Relaxed structures: Cmc21 Al4CO4(010) on Pnma LaCrO3(110)

1 cell of Al4CO4(010) on 1 of LaCrO3(110), with [100] along [001]; the film is strained by +4.5% and −3.8% in the plane and −0.2% along its normal. The learned potential PET-MAD placed the film on the substrate, for up to three pairs of terminations. DFT then relaxed up to 6 Å on each side of the interface, with the rest of the substrate held and the rest of the film rigid, and the same atoms of each slab alone.

The interface (40 Al, 10 C, 18 Cr, 18 La and 94 O atoms), relaxed in r2SCAN+rVV10:
180
Lattice="5.5128 0 0 0 9.4778 0 0 0 56" pbc="T T F"
O 5.158 1.884 7.128
O 1.845 8.998 7.21
La 2.89 1.682 7.259
O 1.99 3.786 7.386
Cr 0.339 3.214 8.184
Cr 2.73 7.965 8.382
O 4.008 6.803 9.011
La 0.161 0.02 9.213
O 1.363 2.031 9.285
O 0.274 4.64 9.407
La 2.768 4.699 9.434
O 3.312 9.474 9.403
O 4.04 2.635 9.48
O 1.342 7.364 9.489
Cr 5.486 6.314 10.34
Cr 2.794 1.577 10.528
O 1.355 0.509 11.35
O 4.216 5.302 11.494
La 5.474 3.14 11.587
O 2.365 3.168 11.591
O 1.461 5.786 11.634
La 2.735 7.897 11.566
O 5.128 7.869 11.551
O 4.093 1.014 11.844
Cr 2.756 4.732 12.691
Cr 0 9.471 12.691
O 1.509 8.522 13.534
O 4.004 3.632 13.749
La 0.026 6.376 13.717
O 0.384 1.598 13.773
O 3.14 6.287 13.842
La 2.783 1.509 13.898
O 1.247 4.254 13.866
O 4.266 8.841 14.081
Cr 0 3.153 14.924
Cr 2.756 7.892 14.924
O 1.247 6.944 15.767
O 2.372 0.02 16.006
O 4.266 2.053 15.982
La 2.73 4.798 15.95
O 1.509 2.675 16.1
O 5.129 4.709 16.076
La 5.486 9.408 16.132
O 4.004 7.262 16.315
Cr 2.756 1.575 17.158
Cr 0 6.314 17.158
O 1.509 5.365 18.001
O 4.004 0.475 18.216
La 0.026 3.219 18.184
O 0.384 7.919 18.239
O 1.247 1.097 18.333
O 3.14 3.13 18.309
La 2.783 7.83 18.365
O 4.266 5.684 18.548
Cr 2.756 4.735 19.391
Cr 0 9.474 19.391
O 1.247 3.787 20.234
La 2.73 1.641 20.417
O 4.266 8.374 20.449
O 5.129 1.552 20.543
O 2.372 6.34 20.473
La 5.486 6.252 20.599
O 1.509 8.996 20.567
O 4.004 4.105 20.782
Cr 5.475 3.151 21.612
Cr 2.76 7.888 21.617
O 1.363 2.178 22.627
O 4.012 6.752 22.647
La 0.031 0.016 22.676
O 1.258 7.319 22.74
O 3.117 9.473 22.733
O 0.327 4.701 22.78
La 2.759 4.709 22.84
O 4.118 2.631 22.9
Cr 2.798 1.576 23.844
Cr 0 6.33 23.893
O 5.106 8.062 24.616
La 0.042 3.244 24.871
O 4.197 5.251 24.945
La 2.724 7.799 24.907
O 1.557 0.501 24.95
O 4.33 1.207 24.989
O 1.542 5.702 25.012
O 2.426 3.136 25.089
Cr 5.432 9.414 25.934
Cr 2.857 4.896 26.262
O 3.785 8.836 26.8
La 2.798 1.467 26.959
O 0.662 8.034 27.042
O 0.329 1.384 27.296
O 3.257 3.603 27.687
C 3.165 6.313 27.828
Al 4.611 7.606 27.99
Al 1.737 7.468 28.297
Al 0.386 0.688 28.91
Al 3.232 4.795 29.014
O 0.363 6.728 29.143
O 1.894 9.207 29.081
O 4.58 9.088 29.24
O 0.45 1.994 30.051
O 1.854 4.436 30.152
O 4.545 4.417 30.181
Al 3.204 9.454 30.274
Al 0.424 5.557 30.439
Al 1.724 2.835 30.991
Al 4.676 2.811 30.995
C 3.193 1.655 31.279
O 3.139 8.027 31.342
O 0.438 3.311 32.211
C 0.405 6.367 32.222
Al 1.873 7.511 32.546
Al 4.442 7.512 32.526
Al 3.164 0.784 33.026
Al 0.408 4.75 33.325
O 1.763 9.151 33.344
O 4.561 9.15 33.344
O 3.165 6.684 33.449
O 3.165 1.946 34.334
O 1.765 4.41 34.438
O 4.565 4.413 34.439
Al 0.405 0.008 34.457
Al 3.164 5.52 34.755
Al 1.886 2.781 35.252
Al 4.444 2.784 35.252
C 0.407 1.636 35.536
O 0.408 8.033 35.554
O 3.164 3.296 36.467
C 3.164 6.377 36.486
Al 1.688 7.522 36.771
Al 4.643 7.522 36.771
Al 0.406 0.782 37.268
Al 3.165 4.75 37.565
O 1.805 9.15 37.584
O 4.519 9.151 37.584
O 0.408 6.684 37.689
O 0.409 1.946 38.574
Al 3.161 0.008 38.697
O 1.808 4.413 38.679
O 4.521 4.41 38.678
Al 0.407 5.52 38.995
Al 1.687 2.784 39.492
Al 4.642 2.781 39.492
C 3.163 1.636 39.777
O 3.165 8.033 39.795
O 0.407 3.296 40.707
C 0.408 6.377 40.726
Al 1.886 7.522 41.011
Al 4.444 7.522 41.011
Al 3.163 0.782 41.508
Al 0.408 4.75 41.805
O 1.763 9.151 41.824
O 4.561 9.15 41.824
O 3.165 6.684 41.929
O 3.165 1.946 42.814
Al 0.405 0.008 42.937
O 1.765 4.41 42.919
O 4.565 4.413 42.92
Al 3.164 5.52 43.235
Al 1.876 2.776 43.716
Al 4.455 2.778 43.714
C 0.407 1.627 44.04
O 0.406 8.086 44.191
O 3.166 3.315 44.863
C 3.163 6.472 44.948
Al 1.687 7.58 45.404
Al 4.639 7.58 45.402
Al 0.406 0.855 45.83
Al 3.162 4.784 45.88
O 1.83 9.227 46.186
O 4.494 9.226 46.187
O 0.405 6.794 46.48
O 1.848 4.444 46.919
O 4.47 4.447 46.93
Al 3.162 0.519 47.092
O 0.403 2.017 47.131
Al 0.405 5.243 47.398
Al 1.697 2.943 47.995
Al 4.627 2.944 48.001
C 3.16 1.868 48.331
O 0.407 3.977 48.82

The strained slab of Cmc21 Al4CO4(010) alone (40 Al, 10 C and 40 O atoms), relaxed in r2SCAN+rVV10:
90
Lattice="5.5128 0 0 0 9.4778 0 0 0 34.56" pbc="T T F"
O 0.362 8.783 6.603
C 3.043 6.669 7.069
Al 4.513 7.762 7.353
Al 1.582 7.729 7.468
Al 0.286 0.544 8.005
Al 3.091 5.319 8.31
O 0.252 6.821 8.273
O 4.248 9.332 8.304
O 1.62 9.156 8.667
O 0.334 2.103 8.906
O 1.748 4.528 9.182
O 4.421 4.539 9.216
Al 3.052 0.102 9.51
Al 0.334 5.641 9.557
Al 1.622 2.888 9.979
Al 4.577 2.896 9.99
C 3.103 1.789 10.444
O 3.183 8.12 10.532
O 0.354 3.397 11.205
C 0.403 6.419 11.35
Al 1.878 7.571 11.664
Al 4.448 7.57 11.684
Al 3.149 0.849 12.16
Al 0.399 4.8 12.456
O 1.753 9.202 12.474
O 4.552 9.201 12.474
O 3.155 6.735 12.579
O 3.156 1.996 13.464
Al 0.395 0.059 13.587
O 1.755 4.461 13.569
O 4.555 4.463 13.57
Al 3.154 5.57 13.885
Al 1.876 2.832 14.383
Al 4.434 2.834 14.382
C 0.397 1.687 14.667
O 0.399 8.083 14.685
O 3.154 3.347 15.597
C 3.155 6.427 15.617
Al 1.678 7.573 15.901
Al 4.633 7.572 15.901
Al 0.397 0.832 16.398
Al 3.155 4.8 16.696
O 1.795 9.201 16.715
O 4.509 9.202 16.714
O 0.399 6.735 16.82
O 0.399 1.996 17.705
Al 3.152 0.059 17.827
O 1.798 4.463 17.81
O 4.511 4.461 17.809
Al 0.398 5.57 18.125
Al 1.678 2.834 18.622
Al 4.632 2.832 18.623
C 3.153 1.687 18.907
O 3.155 8.083 18.925
O 0.398 3.347 19.838
C 0.398 6.427 19.857
Al 1.877 7.572 20.141
Al 4.434 7.573 20.142
Al 3.153 0.832 20.638
Al 0.399 4.8 20.936
O 1.753 9.202 20.954
O 4.552 9.201 20.955
O 3.155 6.735 21.06
O 3.156 1.996 21.945
O 1.755 4.461 22.049
Al 0.395 0.059 22.067
O 4.555 4.463 22.05
Al 3.154 5.57 22.365
Al 1.867 2.827 22.847
Al 4.445 2.828 22.845
C 0.397 1.677 23.17
O 0.397 8.136 23.321
O 3.156 3.365 23.994
C 3.153 6.522 24.078
Al 1.677 7.63 24.534
Al 4.629 7.631 24.533
Al 0.396 0.905 24.961
Al 3.153 4.835 25.011
O 1.821 9.277 25.317
O 4.485 9.277 25.317
O 0.396 6.845 25.611
O 1.838 4.495 26.05
O 4.46 4.498 26.06
Al 3.152 0.569 26.223
O 0.394 2.067 26.261
Al 0.395 5.293 26.529
Al 1.687 2.994 27.126
Al 4.617 2.995 27.132
C 3.15 1.919 27.462
O 0.398 4.027 27.95

The interface (40 Al, 10 C, 18 Cr, 18 La and 94 O atoms), relaxed in r2SCAN+rVV10:
180
Lattice="5.5128 0 0 0 9.4778 0 0 0 56" pbc="T T F"
O 2.598 8.727 6.98
La 2.88 1.474 7.343
O 5.268 1.437 7.545
O 3.709 3.73 7.674
Cr 5.311 3.101 8.497
Cr 2.767 7.885 8.518
O 1.602 2.25 9.228
O 3.936 6.808 9.429
O 3.152 0.026 9.541
La 0.061 0.093 9.509
O 0.391 4.641 9.488
O 1.265 7.441 9.548
La 2.796 4.59 9.6
O 4.331 2.435 9.992
Cr 5.512 6.284 10.486
Cr 2.762 1.578 10.714
O 1.249 0.642 11.505
O 4.243 5.257 11.682
La 2.752 7.889 11.713
O 2.39 3.161 11.787
O 1.472 5.801 11.81
O 5.159 7.859 11.757
La 5.507 3.15 11.905
O 3.976 0.875 12.082
Cr 2.756 4.732 12.889
Cr 0 9.471 12.889
O 1.509 8.522 13.732
O 4.004 3.632 13.947
La 0.026 6.376 13.915
O 0.384 1.598 13.97
O 3.14 6.287 14.04
La 2.783 1.509 14.096
O 1.247 4.254 14.064
O 4.266 8.841 14.279
Cr 0 3.153 15.122
Cr 2.756 7.892 15.122
O 1.247 6.944 15.965
La 2.73 4.798 16.148
O 2.372 0.02 16.204
O 4.266 2.053 16.18
O 1.509 2.675 16.298
O 5.129 4.709 16.274
La 5.486 9.408 16.33
O 4.004 7.262 16.512
Cr 2.756 1.575 17.356
Cr 0 6.314 17.356
O 1.509 5.365 18.199
O 4.004 0.475 18.414
La 0.026 3.219 18.382
O 0.384 7.919 18.437
O 1.247 1.097 18.531
O 3.14 3.13 18.507
La 2.783 7.83 18.563
O 4.266 5.684 18.746
Cr 2.756 4.735 19.589
Cr 0 9.474 19.589
O 1.247 3.787 20.432
La 2.73 1.641 20.615
O 4.266 8.374 20.647
O 5.129 1.552 20.741
O 2.372 6.34 20.671
La 5.486 6.252 20.797
O 1.509 8.996 20.765
O 4.004 4.105 20.98
Cr 0.005 3.163 21.82
Cr 2.754 7.906 21.813
O 1.572 2.313 22.669
La 0.034 0.05 22.881
O 0.33 4.752 22.926
O 4.008 6.826 22.876
O 1.24 7.39 22.927
O 3.091 0.004 23.003
La 2.759 4.716 22.997
O 4.312 2.508 23.254
Cr 2.746 1.622 24.087
Cr 0.019 6.368 24.076
O 1.129 0.926 24.881
O 1.576 5.793 25.05
La 2.824 7.942 25.039
O 5.228 8.051 25.028
O 4.244 5.26 25.112
La 5.497 3.131 25.179
O 2.435 3.221 25.257
O 3.958 0.961 25.555
Cr 2.77 4.919 26.213
Cr 0.067 9.477 26.338
O 1.832 8.874 26.903
La 2.739 1.534 27.431
O 2.721 6.536 27.418
O 0.244 1.694 27.617
O 3.047 3.881 27.74
Al 1.273 7.578 28.18
C 5.11 8.538 28.162
Al 3.785 7.373 28.632
Al 5.416 0.689 29.111
Al 2.593 4.908 29.087
O 1.079 5.826 29.174
O 2.435 8.275 29.404
O 3.899 5.929 29.674
O 3.959 1.216 30.095
O 1.206 1.118 30.297
O 2.559 3.603 30.28
Al 5.417 5.54 30.452
Al 2.62 9.474 30.661
Al 3.894 2.778 31.116
Al 1.332 2.716 31.193
C 5.387 3.873 31.503
O 0.007 6.968 31.555
O 2.668 2.169 32.341
C 2.746 8.662 32.421
Al 1.268 7.505 32.736
Al 4.219 7.499 32.719
Al 5.473 4.764 33.225
Al 2.732 0.797 33.527
O 1.372 5.874 33.546
O 4.086 5.874 33.546
O 5.488 8.34 33.651
O 5.489 3.601 34.536
O 1.375 1.134 34.642
O 4.088 1.136 34.641
Al 2.729 5.539 34.659
Al 5.487 0.027 34.957
Al 1.255 2.763 35.454
Al 4.209 2.766 35.454
C 2.73 3.911 35.739
O 2.732 6.992 35.757
O 5.487 2.25 36.669
C 5.488 8.648 36.688
Al 1.454 7.503 36.973
Al 4.011 7.503 36.973
Al 2.73 4.765 37.47
Al 5.488 0.797 37.767
O 1.33 5.874 37.786
O 4.129 5.874 37.786
O 2.732 8.34 37.891
O 2.732 3.601 38.776
O 1.332 1.136 38.881
O 4.132 1.134 38.882
Al 5.485 5.539 38.899
Al 2.731 0.027 39.197
Al 1.453 2.766 39.694
Al 4.011 2.763 39.694
C 5.487 3.911 39.979
O 5.488 6.992 39.997
O 2.731 2.25 40.909
C 2.732 8.648 40.928
Al 1.255 7.503 41.213
Al 4.21 7.503 41.213
Al 5.486 4.765 41.71
Al 2.732 0.797 42.007
O 1.372 5.874 42.026
O 4.086 5.874 42.026
O 5.488 8.34 42.131
O 5.489 3.601 43.016
O 1.375 1.134 43.122
O 4.088 1.136 43.121
Al 2.729 5.539 43.139
Al 5.487 0.027 43.437
Al 1.265 2.769 43.916
Al 4.2 2.771 43.918
C 2.731 3.92 44.242
O 2.73 6.939 44.393
O 5.489 2.232 45.066
C 5.486 8.553 45.15
Al 1.45 7.444 45.605
Al 4.011 7.445 45.606
Al 2.729 4.692 46.032
Al 5.486 0.762 46.083
O 1.305 5.799 46.389
O 4.154 5.798 46.389
O 2.729 8.23 46.682
O 1.28 1.099 47.132
O 4.171 1.103 47.122
O 2.727 3.53 47.333
Al 5.486 5.028 47.295
Al 2.729 0.304 47.601
Al 1.438 2.603 48.203
Al 4.02 2.604 48.197
C 5.484 3.679 48.533
O 2.731 1.57 49.022
